Relaxed structures: Fd-3m MgAl2O4(111) on P63/mmc MoS2(0001)

2 cells of MgAl2O4(111) on 6 of MoS2(0001), with [1-10] along [1-100]; the film is strained by −3.5% and −3.5% in the plane and +1.7% along its normal. The learned potential PET-MAD placed the film on the substrate, for up to three pairs of terminations. DFT then relaxed up to 6 Å on each side of the interface, with the rest of the substrate held and the rest of the film rigid, and the same atoms of each slab alone.

The strained slab of Fd-3m MgAl2O4(111) alone (32 Al, 16 Mg and 64 O atoms), relaxed in r2SCAN+rVV10:
112
Lattice="0 5.4989 0 -9.5243 0 0 0 0 32" pbc="T T F"
Al -4.798 4.583 6.786
Mg -3.048 1.833 7.116
Mg -8.101 4.582 7.08
O -4.064 0.37 7.614
O -4.064 3.296 7.615
O -6.286 4.582 7.603
O -8.777 0.547 7.865
O -6.349 1.833 7.9
O -1.466 1.833 7.887
O -8.777 3.119 7.864
O -1.628 4.582 7.887
Al -0.785 0.464 8.832
Al -7.981 1.833 8.826
Al -0.784 3.202 8.833
Al -5.629 0.522 8.9
Al -5.629 3.144 8.899
Al -3.088 4.582 8.919
O -4.782 4.583 9.704
O 0.001 1.833 9.893
O -2.351 0.319 10.031
O -7.051 0.581 10.039
O -4.893 1.833 9.996
O -7.052 3.086 10.038
O -2.351 3.348 10.031
O -0.208 4.583 10.032
Mg -7.994 4.583 10.729
Mg -3.156 1.833 10.76
Al -6.381 1.834 11.283
Al -1.595 4.583 11.266
Mg -4.778 4.583 11.737
Mg -0.019 1.834 11.787
O -0.891 0.325 12.507
O -5.652 0.594 12.508
O -7.797 1.836 12.507
O -5.653 3.074 12.507
O -0.89 3.344 12.508
O -3.035 4.585 12.507
O -3.193 1.835 12.655
O -7.955 4.584 12.655
Al -7.162 0.461 13.632
Al -2.398 0.46 13.633
Al -4.78 1.834 13.633
Al -7.16 3.21 13.633
Al -2.4 3.21 13.632
Al -0.018 4.583 13.633
O -6.367 1.834 14.611
O -1.604 4.583 14.611
O -8.671 0.326 14.758
O -3.906 0.594 14.759
O -1.764 1.835 14.758
O -3.908 3.075 14.758
O -8.669 3.344 14.759
O -6.526 4.585 14.758
Mg -0.019 1.835 15.473
Mg -4.781 4.584 15.473
Al -3.193 1.835 16
Al -7.955 4.584 16
Mg -6.368 1.834 16.528
Mg -1.606 4.584 16.528
O -7.241 0.325 17.242
O -2.477 0.594 17.243
O -4.622 1.836 17.241
O -2.479 3.074 17.242
O -7.239 3.344 17.243
O -9.385 4.585 17.241
O -0.018 1.835 17.39
O -4.781 4.584 17.39
Al -8.748 0.46 18.368
Al -3.988 0.461 18.367
Al -1.605 1.834 18.368
Al -8.75 3.21 18.367
Al -3.986 3.21 18.368
Al -6.367 4.583 18.368
O -3.192 1.834 19.346
O -7.954 4.583 19.346
O -5.496 0.326 19.493
O -0.732 0.594 19.494
O -8.114 1.835 19.493
O -0.734 3.075 19.493
O -5.494 3.344 19.494
O -3.351 4.585 19.493
Mg -1.605 4.584 20.238
Mg -6.37 1.834 20.293
Al -4.769 4.585 20.738
Al -0.025 1.835 20.752
Mg -3.153 1.836 21.296
Mg -7.994 4.583 21.255
O -4.107 0.339 21.944
O -8.792 0.606 21.945
O -1.411 1.833 21.948
O -8.791 3.062 21.945
O -4.106 3.333 21.946
O -6.253 4.585 21.992
O -1.633 4.582 22.108
O -6.365 1.837 22.282
Al -5.519 0.404 23.104
Al -8.06 1.833 23.081
Al -5.52 3.269 23.107
Al -0.853 0.454 23.18
Al -0.854 3.212 23.179
Al -3.158 4.583 23.207
O -2.373 0.378 24.124
O 0 1.833 24.093
O -2.374 3.288 24.124
O -4.803 4.586 24.09
O -0.129 4.582 24.07
O -7.086 0.556 24.372
O -4.877 1.834 24.394
O -7.083 3.113 24.385
Mg -3.056 1.833 24.893
Mg -8.092 4.584 24.87
Al -6.358 1.83 25.251
